Relaxed crystal structures

Hf3Sb2N2 (R-3m), relaxed in r2SCAN:
{"group": "R-3m", "cell": {"a": 3.23, "c": 42.038}, "sites": [["Hf", "3a", 0, 0, 0], ["Hf", "6c", 0, 0, 0.3949], ["N", "6c", 0, 0, 0.3029], ["Sb", "6c", 0, 0, 0.1184]]}

Bi2Hf4N3 (P-3m1), relaxed in r2SCAN:
{"group": "P-3m1", "cell": {"a": 3.266, "c": 16.713}, "sites": [["N", "1a", 0, 0, 0], ["Hf", "2d", "1/3", "2/3", 0.0802], ["N", "2d", "2/3", "1/3", 0.1522], ["Hf", "2c", 0, 0, 0.2286], ["Bi", "2d", "1/3", "2/3", 0.3791]]}

PbBiHf4N3 (P3m1), relaxed in r2SCAN:
{"group": "P3m1", "cell": {"a": 3.259, "c": 16.703}, "sites": [["N", "1a", 0, 0, 0], ["Hf", "1b", "1/3", "2/3", 0.0801], ["N", "1c", "2/3", "1/3", 0.1524], ["Hf", "1a", 0, 0, 0.2288], ["Bi", "1b", "1/3", "2/3", 0.3801], ["Pb", "1c", "2/3", "1/3", 0.6143], ["Hf", "1a", 0, 0, 0.7716], ["N", "1b", "1/3", "2/3", 0.8468], ["Hf", "1c", "2/3", "1/3", 0.9202]]}

Pb2Hf4N3 (P-3m1), relaxed in r2SCAN:
{"group": "P-3m1", "cell": {"a": 3.253, "c": 16.666}, "sites": [["Pb", "2d", "1/3", "2/3", 0.3877], ["Hf", "2c", 0, 0, 0.2287], ["Hf", "2d", "1/3", "2/3", 0.0799], ["N", "1a", 0, 0, 0], ["N", "2d", "1/3", "2/3", 0.8464]]}

Tl2Hf5N4 (R-3m), relaxed in r2SCAN:
{"group": "R-3m", "cell": {"a": 3.218, "c": 55.21}, "sites": [["Hf", "3a", 0, 0, 0], ["Hf", "6c", 0, 0, 0.2855], ["Hf", "6c", 0, 0, 0.4273], ["N", "6c", 0, 0, 0.0704], ["N", "6c", 0, 0, 0.3569], ["Tl", "6c", 0, 0, 0.1926]]}

Bi2Hf4N3 (R-3m), relaxed in r2SCAN:
{"group": "R-3m", "cell": {"a": 3.262, "c": 50.847}, "sites": [["N", "3a", 0, 0, 0], ["Hf", "6c", 0, 0, 0.0753], ["N", "6c", 0, 0, 0.2833], ["Hf", "6c", 0, 0, 0.3597], ["Bi", "6c", 0, 0, 0.4582]]}

Pb2Hf5N4 (R-3m), relaxed in r2SCAN:
{"group": "R-3m", "cell": {"a": 3.236, "c": 58.569}, "sites": [["Hf", "3a", 0, 0, 0], ["Hf", "6c", 0, 0, 0.2456], ["Hf", "6c", 0, 0, 0.378], ["N", "6c", 0, 0, 0.0662], ["N", "6c", 0, 0, 0.3111], ["Pb", "6c", 0, 0, 0.4664]]}

Hf4Sn2N3 (C2/m), relaxed in r2SCAN:
{"group": "C2/m", "cell": {"a": 5.63, "b": 3.205, "c": 15.543, "beta": 93.38}, "sites": [["N", "2a", 0, 0, 0], ["Hf", "4i", 0.3474, 0, 0.0868], ["N", "4i", 0.692, 0, 0.1652], ["Hf", "4i", 0.0381, 0, 0.249], ["Sn", "4i", 0.4014, 0, 0.4061]]}

PbHf4SnN3 (R3m), relaxed in r2SCAN:
{"group": "R3m", "cell": {"a": 3.24, "c": 49.477}, "sites": [["Pb", "3a", 0, 0, 0], ["Hf", "3a", 0, 0, 0.1042], ["Hf", "3a", 0, 0, 0.4916], ["Hf", "3a", 0, 0, 0.7206], ["Hf", "3a", 0, 0, 0.8754], ["Sn", "3a", 0, 0, 0.5933], ["N", "3a", 0, 0, 0.1832], ["N", "3a", 0, 0, 0.4126], ["N", "3a", 0, 0, 0.798]]}

CsBi6Hf15N12 (P-31m), relaxed in PBEsol:
{"group": "P-31m", "cell": {"a": 5.595, "c": 21.992}, "sites": [["Hf", "1a", 0, 0, 0], ["Hf", "2c", "1/3", "2/3", 0], ["N", "6k", 0.3335, 0, 0.0586], ["Hf", "6k", 0.6666, 0, 0.1182], ["N", "2e", 0, 0, 0.175], ["N", "4h", "1/3", "2/3", 0.1751], ["Hf", "6k", 0.3333, 0, 0.2327], ["Bi", "6k", 0.6653, 0, 0.3454], ["Cs", "1b", 0, 0, 0.5]]}

CsBi6Hf15N12 (P-31m), relaxed in r2SCAN:
{"group": "P-31m", "cell": {"a": 5.633, "c": 22.205}, "sites": [["Hf", "1a", 0, 0, 0], ["Hf", "2c", "1/3", "2/3", 0], ["N", "6k", 0.3335, 0, 0.0584], ["Hf", "6k", 0.6665, 0, 0.1179], ["N", "2e", 0, 0, 0.1733], ["N", "4h", "1/3", "2/3", 0.1734], ["Hf", "6k", 0.3333, 0, 0.2319], ["Bi", "6k", 0.6651, 0, 0.3436], ["Cs", "1b", 0, 0, 0.5]]}

Hf4Sn2N3 (Cmcm), relaxed in r2SCAN:
{"group": "Cmcm", "cell": {"a": 3.192, "b": 5.612, "c": 31.44}, "sites": [["N", "4c", 0, 0.5847, 0.25], ["Hf", "8f", 0, 0.9178, 0.2957], ["N", "8f", 0, 0.2503, 0.3342], ["Hf", "8f", 0, 0.583, 0.3755], ["Sn", "8f", 0, 0.9196, 0.4534]]}

Hf4Sn2N3 (R-3m), relaxed in r2SCAN:
{"group": "R-3m", "cell": {"a": 3.464, "c": 43.746}, "sites": [["N", "3a", 0, 0, 0], ["N", "6c", 0, 0, 0.1462], ["Hf", "6c", 0, 0, 0.1977], ["Hf", "6c", 0, 0, 0.3075], ["Sn", "6c", 0, 0, 0.4114]]}
